Relaxed structures from a DFT study of the reaction O-H* + HfCl4 → O-HfCl3* + HCl (first ligand exchange) on hydroxylated monoclinic ZrO2(-111), with 4.5 bridging OH per nm²

They can include metastable forms and reference structures, such as a clean host or a free molecule. Learned potentials proposed many of the starting structures, and made any amorphous part.

A slab (H12O78Zr36), relaxed in r2SCAN+rVV10 with the first 45 atoms held:
126
Lattice="11.9703 0 0 -4.9808 11.1149 0 0 0 27.5" pbc="T T F"
H 0.136 2.003 6.001
H 6.455 5.707 6.001
H 0.808 9.414 6
H 7.439 2.711 6.131
H 1.79 6.416 6.131
H -3.862 10.115 6.135
O -0.314 2.757 6.399
O 6.005 6.461 6.4
O 0.357 10.167 6.4
O 7.946 3.331 6.665
O 2.297 7.037 6.664
O -3.355 10.739 6.665
O 10.665 0.424 7.316
O 5.014 4.129 7.315
O -0.636 7.834 7.316
O 4.149 0.677 7.63
O 8.146 0.699 7.563
Zr 9.684 2.355 7.648
O -1.501 4.382 7.631
O 2.496 4.404 7.561
Zr 4.033 6.059 7.648
O -3.155 8.109 7.562
O 4.819 8.087 7.63
Zr -1.617 9.764 7.647
Zr 3.741 2.632 8.046
Zr -1.91 6.337 8.046
Zr 4.411 10.042 8.046
Zr 6.226 0.108 8.101
Zr 0.575 3.813 8.1
Zr 6.894 7.518 8.101
O 1.751 2.014 8.175
O 8.07 5.719 8.178
O 2.42 9.424 8.178
Zr 0.501 0.4 8.405
Zr 6.821 4.106 8.405
Zr 1.17 7.811 8.405
O 5.89 2.14 8.743
O 0.24 5.845 8.743
O 6.559 9.55 8.743
O -0.659 2.231 9.026
O 5.661 5.936 9.027
O 0.01 9.641 9.027
O 8.57 3.07 9.241
O 2.919 6.775 9.241
O -2.731 10.48 9.241
O 3.797 3.013 9.988
O -1.853 6.719 9.988
O 4.467 10.423 9.988
O 6.686 0.196 10.318
O 1.035 3.901 10.317
O 7.355 7.606 10.318
O 0.242 0.315 10.546
O 6.562 4.02 10.546
O 0.911 7.725 10.546
Zr 5.562 2.031 10.844
Zr -0.088 5.736 10.844
Zr 6.231 9.441 10.844
O 4.246 0.464 11.011
O -1.404 4.169 11.01
O 4.916 7.874 11.011
Zr -0.283 2.341 11.171
Zr 6.037 6.045 11.171
Zr 0.386 9.751 11.171
Zr 8.62 3.557 11.262
Zr 2.969 7.262 11.263
Zr -2.681 10.967 11.262
O 9.742 1.726 11.42
O 4.092 5.431 11.421
O -1.558 9.136 11.42
Zr 8.424 0.159 11.586
Zr 2.774 3.865 11.585
Zr -2.876 7.569 11.585
O 1.777 1.875 11.884
O 8.096 5.581 11.885
O 2.446 9.286 11.885
O 7.302 1.995 12.112
O 1.652 5.7 12.112
O -3.998 9.405 12.112
O 4.539 2.881 12.44
O -1.111 6.585 12.44
O 5.209 10.29 12.441
O -0.226 2.837 13.197
O 6.094 6.542 13.197
O 0.444 10.246 13.197
O 8.998 3.661 13.395
O 3.347 7.367 13.395
O -2.303 11.072 13.395
O 8.096 0.049 13.69
O 2.446 3.754 13.69
O -3.204 7.46 13.69
Zr 1.529 1.781 14.024
Zr 7.848 5.486 14.024
Zr 2.198 9.19 14.024
O 0.27 0.178 14.253
Zr 7.767 2.086 14.327
O 6.59 3.883 14.253
Zr 2.115 5.791 14.327
O 0.939 7.588 14.252
Zr -3.534 9.496 14.328
Zr 4.602 3.261 14.378
Zr -1.049 6.967 14.378
Zr 5.272 10.671 14.379
O 9.84 1.516 14.797
Zr -1.349 3.541 14.788
O 4.189 5.221 14.797
Zr 4.971 7.246 14.788
O -1.461 8.926 14.797
Zr -0.679 10.952 14.788
O 5.845 1.494 14.869
O 0.194 5.199 14.869
O 6.515 8.904 14.869
O 3.326 1.764 15.116
O -2.325 5.469 15.116
O 3.996 9.173 15.117
O 0.394 2.563 15.764
O 6.714 6.268 15.764
O 1.064 9.972 15.764
O 8.652 3.14 16.03
O 2.999 6.846 16.03
O -2.649 10.551 16.03
H 0.903 3.187 16.292
H 7.223 6.892 16.292
H 1.573 10.596 16.292
H 1.88 0.188 16.429
H 8.2 3.892 16.43
H 2.546 7.596 16.43

A slab (Cl4H12HfO78Zr36), relaxed in r2SCAN+rVV10 with the first 45 atoms held:
131
Lattice="11.9703 0 0 -4.9808 11.1149 0 0 0 27.5" pbc="T T F"
H 0.136 2.003 6.001
H 6.455 5.707 6.001
H 0.808 9.414 6
H 7.439 2.711 6.131
H 1.79 6.416 6.131
H -3.862 10.115 6.135
O -0.314 2.757 6.399
O 6.005 6.461 6.4
O 0.357 10.167 6.4
O 7.946 3.331 6.665
O 2.297 7.037 6.664
O -3.355 10.739 6.665
O 10.665 0.424 7.316
O 5.014 4.129 7.315
O -0.636 7.834 7.316
O 4.149 0.677 7.63
O 8.146 0.699 7.563
Zr 9.684 2.355 7.648
O -1.501 4.382 7.631
O 2.496 4.404 7.561
Zr 4.033 6.059 7.648
O -3.155 8.109 7.562
O 4.819 8.087 7.63
Zr -1.617 9.764 7.647
Zr 3.741 2.632 8.046
Zr -1.91 6.337 8.046
Zr 4.411 10.042 8.046
Zr 6.226 0.108 8.101
Zr 0.575 3.813 8.1
Zr 6.894 7.518 8.101
O 1.751 2.014 8.175
O 8.07 5.719 8.178
O 2.42 9.424 8.178
Zr 0.501 0.4 8.405
Zr 6.821 4.106 8.405
Zr 1.17 7.811 8.405
O 5.89 2.14 8.743
O 0.24 5.845 8.743
O 6.559 9.55 8.743
O -0.659 2.231 9.026
O 5.661 5.936 9.027
O 0.01 9.641 9.027
O 8.57 3.07 9.241
O 2.919 6.775 9.241
O -2.731 10.48 9.241
O 3.801 3.02 9.974
O -1.86 6.704 9.987
O 4.47 10.429 9.998
O 6.693 0.193 10.316
O 1.019 3.903 10.306
O 7.352 7.591 10.328
O 0.235 0.315 10.542
O 6.571 4.018 10.546
O 0.915 7.732 10.544
Zr 5.565 2.026 10.837
Zr -0.093 5.74 10.84
Zr 6.219 9.447 10.869
O 4.247 0.466 11.002
O 4.918 7.876 11.017
O -1.407 4.166 11.059
Zr -0.275 2.334 11.161
Zr 6.041 6.037 11.177
Zr 0.391 9.754 11.167
Zr -2.681 10.967 11.246
Zr 8.621 3.537 11.285
Zr 2.971 7.271 11.258
O 9.748 1.727 11.441
O 4.093 5.44 11.407
O -1.561 9.134 11.405
Zr 8.44 0.151 11.603
Zr 2.773 3.875 11.556
Zr -2.879 7.57 11.581
O 1.783 1.883 11.844
O 8.11 5.539 11.924
O 2.458 9.299 11.896
O 7.295 1.988 12.112
O 1.651 5.705 12.089
O -3.996 9.407 12.096
O 4.534 2.904 12.406
O -1.113 6.606 12.425
O 5.216 10.303 12.489
O -0.225 2.803 13.203
O 6.091 6.528 13.198
O 0.451 10.243 13.177
O 3.34 7.356 13.381
O -2.309 11.073 13.37
O 8.985 3.577 13.551
O 2.447 3.758 13.648
O 8.166 0.103 13.726
O -3.225 7.461 13.675
Zr 1.562 1.756 13.996
Zr 2.175 9.193 14.033
Zr 7.83 5.481 14.055
O 0.24 0.18 14.186
O 0.939 7.586 14.235
Zr 7.657 2.056 14.347
Zr 4.552 3.269 14.343
O 6.56 3.878 14.288
Zr 2.149 5.807 14.302
Zr -3.558 9.498 14.301
Zr -1.071 7.005 14.356
Zr 5.287 10.672 14.481
O 5.743 1.471 14.699
O 0.181 5.229 14.746
O -1.482 8.94 14.738
Zr -1.173 3.68 14.778
O 4.175 5.231 14.77
Zr 4.968 7.26 14.786
O 6.483 8.913 14.806
Zr -0.694 10.958 14.774
O 3.315 1.766 15.114
O -2.332 5.487 15.089
O 3.995 9.16 15.074
O 9.646 1.582 15.311
O 0.532 2.6 15.619
O 1.004 9.967 15.689
O 6.692 6.288 15.751
O 3.014 6.861 16.01
O -2.68 10.538 15.986
H 7.178 6.749 16.442
H 1.52 10.34 16.429
H 1.806 0.087 16.479
O 7.684 2.491 16.517
H 2.589 7.596 16.467
H 0.611 2.445 16.562
H 6.921 2.803 17.012
Cl 11.238 0.052 17.334
Hf 9.289 1.563 17.425
Cl -1.414 3.755 17.406
Cl 2.983 10.692 17.805
Cl 8.862 2.216 19.664

A slab (Cl4H12HfO78Zr36), relaxed in r2SCAN+rVV10 with the first 45 atoms held:
131
Lattice="11.9703 0 0 -4.9808 11.1149 0 0 0 27.5" pbc="T T F"
H 0.136 2.003 6.001
H 6.455 5.707 6.001
H 0.808 9.414 6
H 7.439 2.711 6.131
H 1.79 6.416 6.131
H -3.862 10.115 6.135
O -0.314 2.757 6.399
O 6.005 6.461 6.4
O 0.357 10.167 6.4
O 7.946 3.331 6.665
O 2.297 7.037 6.664
O -3.355 10.739 6.665
O 10.665 0.424 7.316
O 5.014 4.129 7.315
O -0.636 7.834 7.316
O 4.149 0.677 7.63
O 8.146 0.699 7.563
Zr 9.684 2.355 7.648
O -1.501 4.382 7.631
O 2.496 4.404 7.561
Zr 4.033 6.059 7.648
O -3.155 8.109 7.562
O 4.819 8.087 7.63
Zr -1.617 9.764 7.647
Zr 3.741 2.632 8.046
Zr -1.91 6.337 8.046
Zr 4.411 10.042 8.046
Zr 6.226 0.108 8.101
Zr 0.575 3.813 8.1
Zr 6.894 7.518 8.101
O 1.751 2.014 8.175
O 8.07 5.719 8.178
O 2.42 9.424 8.178
Zr 0.501 0.4 8.405
Zr 6.821 4.106 8.405
Zr 1.17 7.811 8.405
O 5.89 2.14 8.743
O 0.24 5.845 8.743
O 6.559 9.55 8.743
O -0.659 2.231 9.026
O 5.661 5.936 9.027
O 0.01 9.641 9.027
O 8.57 3.07 9.241
O 2.919 6.775 9.241
O -2.731 10.48 9.241
O 3.804 3.018 9.986
O -1.843 6.75 9.983
O 4.47 10.429 9.991
O 6.695 0.19 10.316
O 1.033 3.897 10.307
O 7.349 7.624 10.319
O 0.247 0.317 10.543
O 0.912 7.726 10.545
O 6.558 4.022 10.553
Zr 5.568 2.029 10.846
Zr -0.1 5.738 10.853
Zr 6.218 9.455 10.862
O 4.246 0.462 10.987
O -1.415 4.181 10.976
O 4.909 7.871 11.006
Zr 0.408 9.743 11.138
Zr -0.286 2.343 11.161
Zr 8.614 3.571 11.249
Zr 6.03 6.067 11.191
Zr 2.972 7.251 11.271
Zr -2.672 10.974 11.255
O 9.746 1.736 11.412
O 4.099 5.418 11.436
O -1.54 9.153 11.457
Zr 8.453 0.149 11.607
Zr 2.772 3.858 11.572
Zr -2.873 7.577 11.567
O 1.789 1.873 11.87
O 8.082 5.622 11.857
O 2.471 9.272 11.88
O 7.315 1.981 12.101
O 1.636 5.683 12.093
O -3.988 9.411 12.113
O 4.518 2.839 12.45
O -1.137 6.588 12.459
O 5.217 10.283 12.466
O 0.514 10.333 13.139
O -0.183 2.923 13.156
O 6.088 6.607 13.242
O 8.989 3.712 13.346
O 3.328 7.3 13.397
O -2.289 11.095 13.438
O 8.099 0.04 13.726
O 2.46 3.76 13.686
O -3.178 7.518 13.695
Zr 1.531 1.808 14
Zr 7.843 5.496 14
Zr 2.277 9.143 14.014
O 0.257 0.188 14.099
O 6.563 3.874 14.127
O 0.873 7.641 14.131
Zr 7.774 2.119 14.274
Zr 2.049 5.8 14.299
Zr -3.493 9.523 14.279
Zr 4.588 3.268 14.387
Zr -1.089 7.046 14.404
Zr 5.268 10.764 14.453
O 9.843 1.614 14.578
Zr -1.348 3.608 14.732
Zr -0.515 11.006 14.676
O 5.859 1.526 14.868
O 4.14 5.206 14.886
O 0.147 5.27 14.851
Zr 4.94 7.139 14.933
O -1.498 9.1 14.899
O 4.09 9.105 14.991
O 3.325 1.72 15.126
O -2.328 5.487 15.053
O 6.662 8.97 15.222
O 0.382 2.566 15.705
O 6.723 6.095 15.682
O 1.133 9.961 15.714
O 8.674 3.153 15.965
O 2.803 6.883 15.964
H 1.643 10.491 16.336
H 0.843 3.019 16.417
O -3.415 10.468 16.358
H 1.324 0.285 16.457
H 8.244 3.863 16.455
H 7.21 6.42 16.455
H 2.378 7.572 16.486
Cl 10.436 0.062 17.096
Cl -3.15 7.583 17.346
Hf 7.085 9.293 17.291
Cl 5.222 7.704 17.666
Cl 7.464 9.993 19.515

A slab (Cl4H12HfO78Zr36), relaxed in r2SCAN+rVV10 with the first 45 atoms held:
131
Lattice="11.9703 0 0 -4.9808 11.1149 0 0 0 27.5" pbc="T T F"
H 0.136 2.003 6.001
H 6.455 5.707 6.001
H 0.808 9.414 6
H 7.439 2.71 6.131
H 1.79 6.416 6.131
H -3.862 10.115 6.135
O -0.314 2.757 6.399
O 6.005 6.461 6.4
O 0.357 10.167 6.4
O 7.946 3.331 6.665
O 2.297 7.037 6.664
O -3.355 10.739 6.665
O 10.665 0.424 7.316
O 5.014 4.129 7.315
O -0.636 7.834 7.316
O 4.15 0.677 7.63
O 8.146 0.699 7.563
Zr 9.684 2.355 7.648
O -1.501 4.382 7.631
O 2.496 4.404 7.561
Zr 4.033 6.059 7.648
O -3.154 8.109 7.562
O 4.819 8.087 7.63
Zr -1.617 9.764 7.648
Zr 3.741 2.632 8.046
Zr -1.91 6.337 8.046
Zr 4.411 10.042 8.046
Zr 6.226 0.108 8.101
Zr 0.575 3.813 8.1
Zr 6.894 7.518 8.101
O 1.75 2.014 8.175
O 8.07 5.719 8.178
O 2.42 9.424 8.178
Zr 0.501 0.4 8.405
Zr 6.821 4.106 8.405
Zr 1.17 7.811 8.405
O 5.89 2.14 8.743
O 0.24 5.845 8.743
O 6.559 9.55 8.743
O -0.659 2.231 9.026
O 5.661 5.936 9.027
O 0.01 9.641 9.027
O 8.57 3.07 9.241
O 2.919 6.775 9.241
O -2.731 10.48 9.24
O 3.802 3.02 9.975
O -1.86 6.705 9.986
O 4.47 10.429 9.997
O 6.693 0.193 10.317
O 1.018 3.902 10.306
O 7.352 7.591 10.328
O 0.235 0.315 10.542
O 6.571 4.018 10.547
O 0.915 7.732 10.544
Zr 5.565 2.026 10.837
Zr -0.093 5.74 10.84
Zr 6.218 9.448 10.869
O 4.247 0.466 11.001
O 4.918 7.876 11.017
O -1.407 4.165 11.059
Zr -0.275 2.334 11.16
Zr 6.041 6.037 11.177
Zr 0.391 9.754 11.167
Zr -2.681 10.967 11.246
Zr 8.621 3.537 11.286
Zr 2.97 7.271 11.258
O 9.748 1.727 11.441
O 4.092 5.44 11.407
O -1.561 9.134 11.404
Zr 8.44 0.151 11.604
Zr 2.773 3.875 11.556
Zr -2.879 7.57 11.581
O 1.783 1.883 11.844
O 8.11 5.54 11.923
O 2.458 9.299 11.897
O 7.294 1.987 12.112
O 1.651 5.705 12.089
O -3.995 9.406 12.095
O 4.534 2.903 12.406
O -1.113 6.606 12.425
O 5.215 10.303 12.489
O -0.225 2.801 13.204
O 6.09 6.526 13.198
O 0.452 10.245 13.177
O 3.339 7.355 13.381
O -2.308 11.073 13.369
O 8.984 3.577 13.55
O 2.447 3.758 13.647
O 8.167 0.103 13.727
O -3.225 7.461 13.675
Zr 1.563 1.756 13.995
Zr 2.175 9.193 14.034
Zr 7.829 5.481 14.055
O 0.24 0.18 14.182
O 0.938 7.587 14.234
Zr 7.657 2.056 14.348
Zr 4.552 3.269 14.343
O 6.56 3.878 14.289
Zr 2.147 5.806 14.301
Zr -3.559 9.498 14.3
Zr -1.072 7.005 14.356
Zr 5.287 10.672 14.481
O 5.743 1.471 14.701
O 0.181 5.229 14.748
O -1.483 8.941 14.739
Zr -1.173 3.678 14.778
O 4.174 5.231 14.77
Zr 4.967 7.259 14.786
O 6.483 8.913 14.804
Zr -0.696 10.957 14.773
O 3.313 1.767 15.114
O -2.333 5.486 15.088
O 3.995 9.159 15.073
O 9.648 1.584 15.31
O 0.531 2.597 15.618
O 1.003 9.967 15.689
O 6.692 6.289 15.752
O 3.013 6.861 16.01
O -2.683 10.539 15.985
H 7.179 6.75 16.442
H 1.518 10.342 16.429
H 1.8 0.089 16.474
O 7.686 2.489 16.519
H 2.588 7.596 16.467
H 0.647 2.498 16.565
H 6.918 2.792 17.012
Cl 11.228 0.035 17.323
Hf 9.293 1.56 17.424
Cl -1.414 3.756 17.405
Cl 2.974 10.697 17.808
Cl 8.89 2.205 19.67

A slab (H12O78Zr36), relaxed in r2SCAN+rVV10 with the first 45 atoms held:
126
Lattice="11.9703 0 0 -4.9808 11.1149 0 0 0 27.5" pbc="T T F"
H 0.136 2.003 6.001
H 6.455 5.707 6.001
H 0.808 9.414 6
H 7.439 2.71 6.131
H 1.79 6.416 6.131
H -3.862 10.115 6.135
O -0.314 2.757 6.399
O 6.005 6.461 6.4
O 0.357 10.167 6.4
O 7.946 3.331 6.665
O 2.297 7.037 6.664
O -3.355 10.739 6.665
O 10.665 0.424 7.316
O 5.014 4.129 7.315
O -0.636 7.834 7.316
O 4.15 0.677 7.63
O 8.146 0.699 7.563
Zr 9.684 2.355 7.648
O -1.501 4.382 7.631
O 2.496 4.404 7.561
Zr 4.033 6.059 7.648
O -3.154 8.109 7.562
O 4.819 8.087 7.63
Zr -1.617 9.764 7.648
Zr 3.741 2.632 8.046
Zr -1.91 6.337 8.046
Zr 4.411 10.042 8.046
Zr 6.226 0.108 8.101
Zr 0.575 3.813 8.1
Zr 6.894 7.518 8.101
O 1.75 2.014 8.175
O 8.07 5.719 8.178
O 2.42 9.424 8.178
Zr 0.501 0.4 8.405
Zr 6.821 4.106 8.405
Zr 1.17 7.811 8.405
O 5.89 2.14 8.743
O 0.24 5.845 8.743
O 6.559 9.55 8.743
O -0.659 2.231 9.026
O 5.661 5.936 9.027
O 0.01 9.641 9.027
O 8.57 3.07 9.241
O 2.919 6.775 9.241
O -2.731 10.48 9.24
O 3.803 3.047 9.967
O -1.855 6.725 9.997
O 4.475 10.427 9.993
O 6.683 0.189 10.305
O 1.031 3.908 10.304
O 7.357 7.605 10.334
O 0.237 0.304 10.541
O 6.564 4.027 10.545
O 0.919 7.737 10.545
Zr 5.557 2.03 10.832
Zr -0.093 5.746 10.842
Zr 6.229 9.437 10.863
O 4.238 0.455 10.975
O -1.402 4.177 11.001
O 4.916 7.878 11.013
Zr -0.279 2.331 11.123
Zr 6.054 6.038 11.212
Zr 0.382 9.755 11.164
Zr 8.613 3.584 11.273
Zr 2.975 7.276 11.261
Zr -2.679 10.954 11.254
O 9.759 1.739 11.442
O -1.559 9.131 11.438
O 4.101 5.438 11.461
Zr 8.433 0.17 11.572
Zr 2.764 3.874 11.558
Zr -2.89 7.548 11.623
O 1.772 1.869 11.854
O 8.115 5.587 11.917
O 2.448 9.309 11.897
O 7.311 1.981 12.062
O 1.655 5.725 12.109
O -4.001 9.396 12.137
O 4.437 2.798 12.385
O -1.087 6.6 12.458
O 5.215 10.321 12.472
O -0.173 2.879 13.141
O 6.136 6.641 13.206
O 0.462 10.297 13.187
O 9.031 3.656 13.4
O 3.345 7.415 13.401
O -2.317 11.071 13.391
O 8.136 0.127 13.696
O 2.455 3.776 13.67
O -3.195 7.438 13.745
O 6.491 3.918 13.766
Zr 1.573 1.78 13.998
Zr 2.198 9.247 14.033
Zr 7.834 5.428 14.145
O 0.241 0.24 14.256
Zr 7.692 2.153 14.266
Zr 4.587 3.301 14.293
Zr 2.171 5.83 14.319
Zr -3.552 9.497 14.343
Zr -1.038 6.978 14.392
O 0.967 7.631 14.353
Zr 5.243 10.774 14.411
Zr -1.22 3.578 14.663
O 5.804 1.548 14.764
O 0.26 5.216 14.843
O 4.206 5.244 14.774
Zr 5.006 7.326 14.767
O -1.456 8.941 14.818
Zr -0.685 10.996 14.765
O 6.483 8.979 14.851
O 9.733 1.696 15.031
O 3.322 1.789 15.101
O -2.233 5.418 15.118
O 3.994 9.249 15.109
O 0.445 2.59 15.729
O 7.759 3.655 15.829
O 6.664 6.3 15.769
O 1.018 10.044 15.769
O 3.101 6.882 16.044
O -2.67 10.585 16.015
H 0.971 3.232 16.217
H 0.705 9.284 16.27
H 1.85 0.218 16.411
H 6.506 5.587 16.398
H 2.697 7.652 16.456
H 8.367 3.626 16.573

A slab (Cl3H11HfO78Zr36), relaxed in r2SCAN+rVV10 with the first 45 atoms held:
129
Lattice="11.9703 0 0 -4.9808 11.1149 0 0 0 27.5" pbc="T T F"
H 0.136 2.003 6.001
H 6.455 5.707 6.001
H 0.808 9.414 6
H 7.439 2.711 6.131
H 1.79 6.416 6.131
H -3.862 10.115 6.135
O -0.314 2.757 6.399
O 6.005 6.461 6.4
O 0.357 10.167 6.4
O 7.946 3.331 6.665
O 2.297 7.037 6.664
O -3.355 10.739 6.665
O 10.665 0.424 7.316
O 5.014 4.129 7.315
O -0.636 7.834 7.316
O 4.149 0.677 7.63
O 8.146 0.699 7.563
Zr 9.684 2.355 7.648
O -1.501 4.382 7.631
O 2.496 4.404 7.561
Zr 4.033 6.059 7.648
O -3.155 8.109 7.562
O 4.819 8.087 7.63
Zr -1.617 9.764 7.647
Zr 3.741 2.632 8.046
Zr -1.91 6.337 8.046
Zr 4.411 10.042 8.046
Zr 6.226 0.108 8.101
Zr 0.575 3.813 8.1
Zr 6.894 7.518 8.101
O 1.751 2.014 8.175
O 8.07 5.719 8.178
O 2.42 9.424 8.178
Zr 0.501 0.4 8.405
Zr 6.821 4.106 8.405
Zr 1.17 7.811 8.405
O 5.89 2.14 8.743
O 0.24 5.845 8.743
O 6.559 9.55 8.743
O -0.659 2.231 9.026
O 5.661 5.936 9.027
O 0.01 9.641 9.027
O 8.57 3.07 9.241
O 2.919 6.775 9.241
O -2.731 10.48 9.241
O 3.788 2.987 9.994
O -1.851 6.723 9.991
O 4.458 10.417 9.98
O 6.671 0.197 10.309
O 1.036 3.883 10.333
O 7.354 7.593 10.311
O 0.25 0.316 10.542
O 6.567 4.024 10.546
O 0.91 7.725 10.541
Zr 5.556 2.031 10.844
Zr 6.231 9.436 10.84
Zr -0.097 5.739 10.864
O -1.399 4.172 11.029
O 4.92 7.879 11.043
O 4.246 0.46 11.078
Zr -0.279 2.329 11.17
Zr 6.042 6.042 11.169
Zr 0.399 9.741 11.152
Zr 8.62 3.564 11.257
Zr 2.969 7.255 11.252
Zr -2.686 10.938 11.292
O 9.73 1.743 11.385
O 4.08 5.425 11.391
O -1.547 9.136 11.436
Zr 8.426 0.173 11.569
Zr 2.774 3.859 11.594
Zr -2.862 7.565 11.593
O 1.788 1.828 11.932
O 8.112 5.594 11.901
O 2.451 9.286 11.868
O 7.295 1.996 12.108
O 1.656 5.701 12.104
O -4.01 9.39 12.085
O 4.563 2.918 12.443
O 5.233 10.392 12.402
O -1.097 6.609 12.459
O -0.237 2.765 13.195
O 6.068 6.44 13.186
O 0.447 10.21 13.2
O 8.97 3.641 13.385
O 3.329 7.36 13.388
O -2.38 10.97 13.541
O 8.088 0.037 13.669
O 2.425 3.743 13.686
O -3.121 7.499 13.718
Zr 7.81 5.485 14.036
Zr 2.216 9.165 14.021
Zr 1.493 1.755 14.065
O 0.909 7.59 14.244
Zr 7.802 2.092 14.322
Zr 2.086 5.776 14.316
Zr 4.587 3.283 14.381
O 6.599 3.882 14.355
Zr -1.042 6.948 14.448
Zr -3.677 9.41 14.402
Zr 5.22 10.652 14.357
O 6.332 8.824 14.454
O 0.266 0.134 14.566
O 0.136 5.176 14.692
Zr -0.531 11.052 14.743
O 5.849 1.497 14.811
O 9.824 1.512 14.77
Zr -1.362 3.552 14.774
O 4.168 5.217 14.778
Zr 4.938 7.239 14.776
O 3.328 1.749 15.047
O -2.35 5.449 15.068
O -1.492 9.073 15.202
O 3.962 9.187 15.157
O 6.728 6.397 15.737
O 1.146 9.977 15.712
O 0.372 2.642 15.756
O 8.708 3.132 16.036
O 2.953 6.831 16.001
H 7.227 7.092 16.2
H 0.204 1.973 16.428
O -3.759 8.928 16.433
H 1.611 10.423 16.425
H 8.273 3.881 16.459
H 2.474 7.536 16.451
Cl -0.695 6.939 17.226
Hf -2.061 8.952 17.249
Cl 3.816 0.084 17.442
Cl -2.629 8.745 19.541

A slab (Cl3H11HfO78Zr36), relaxed in r2SCAN+rVV10 with the first 45 atoms held:
129
Lattice="11.9703 0 0 -4.9808 11.1149 0 0 0 27.5" pbc="T T F"
H 0.136 2.003 6.001
H 6.455 5.707 6.001
H 0.808 9.414 6
H 7.439 2.711 6.131
H 1.79 6.416 6.131
H -3.862 10.115 6.135
O -0.314 2.757 6.399
O 6.005 6.461 6.4
O 0.357 10.167 6.4
O 7.946 3.331 6.665
O 2.297 7.037 6.664
O -3.355 10.739 6.665
O 10.665 0.424 7.316
O 5.014 4.129 7.315
O -0.636 7.834 7.316
O 4.149 0.677 7.63
O 8.146 0.699 7.563
Zr 9.684 2.355 7.648
O -1.501 4.382 7.631
O 2.496 4.404 7.561
Zr 4.033 6.059 7.648
O -3.155 8.109 7.562
O 4.819 8.087 7.63
Zr -1.617 9.764 7.647
Zr 3.741 2.632 8.046
Zr -1.91 6.337 8.046
Zr 4.411 10.042 8.046
Zr 6.226 0.108 8.101
Zr 0.575 3.813 8.1
Zr 6.894 7.518 8.101
O 1.751 2.014 8.175
O 8.07 5.719 8.178
O 2.42 9.424 8.178
Zr 0.501 0.4 8.405
Zr 6.821 4.106 8.405
Zr 1.17 7.811 8.405
O 5.89 2.14 8.743
O 0.24 5.845 8.743
O 6.559 9.55 8.743
O -0.659 2.231 9.026
O 5.661 5.936 9.027
O 0.01 9.641 9.027
O 8.57 3.07 9.241
O 2.919 6.775 9.241
O -2.731 10.48 9.241
O 3.789 2.989 9.993
O -1.851 6.722 9.992
O 4.459 10.419 9.979
O 6.671 0.197 10.308
O 1.035 3.883 10.334
O 7.355 7.593 10.311
O 0.25 0.316 10.543
O 6.567 4.024 10.546
O 0.909 7.725 10.54
Zr 5.556 2.031 10.842
Zr 6.231 9.437 10.841
Zr -0.097 5.74 10.864
O -1.398 4.17 11.031
O 4.92 7.878 11.037
O 4.245 0.459 11.074
Zr -0.28 2.328 11.174
Zr 6.042 6.043 11.168
Zr 2.97 7.258 11.249
Zr 0.398 9.741 11.153
Zr 8.62 3.564 11.257
Zr -2.685 10.938 11.291
O 9.731 1.742 11.386
O 4.08 5.426 11.393
O -1.545 9.135 11.437
Zr 8.425 0.173 11.567
Zr 2.774 3.859 11.592
Zr -2.861 7.564 11.594
O 1.788 1.827 11.933
O 8.112 5.596 11.9
O 2.45 9.288 11.865
O 7.295 1.998 12.106
O 1.656 5.704 12.102
O -4.007 9.389 12.084
O 4.56 2.914 12.44
O 5.222 10.381 12.401
O -1.096 6.603 12.464
O -0.243 2.758 13.205
O 6.069 6.444 13.186
O 0.448 10.218 13.199
O 8.969 3.645 13.383
O 3.335 7.365 13.385
O -2.363 10.971 13.544
O 8.084 0.04 13.667
O 2.427 3.75 13.682
O -3.12 7.499 13.721
Zr 7.814 5.485 14.034
Zr 2.219 9.171 14.018
Zr 1.493 1.749 14.064
O 0.908 7.598 14.229
Zr 7.799 2.096 14.316
O 6.596 3.886 14.346
Zr 2.09 5.785 14.304
Zr 4.584 3.288 14.376
Zr -3.678 9.412 14.397
Zr 5.219 10.659 14.356
O 0.26 0.131 14.489
Zr -1.038 6.952 14.454
O 6.333 8.825 14.46
O 0.151 5.191 14.734
Zr -0.53 11.056 14.744
O 5.842 1.504 14.807
O 9.819 1.521 14.751
Zr -1.362 3.545 14.786
O 4.167 5.221 14.784
Zr 4.941 7.244 14.776
O 3.318 1.763 15.063
O -2.342 5.441 15.064
O -1.489 9.073 15.206
O 3.962 9.188 15.157
O 0.374 2.616 15.749
O 6.731 6.395 15.737
O 1.149 9.979 15.709
O 8.7 3.131 16.032
O 2.943 6.833 16
H 7.228 7.09 16.202
H 2.465 7.542 16.444
O -3.762 8.947 16.43
H 1.614 10.419 16.426
H 0.848 3.051 16.464
H 8.262 3.877 16.459
Cl -0.707 6.946 17.236
Hf -2.067 8.966 17.251
Cl 3.834 0.087 17.448
Cl -2.637 8.75 19.541
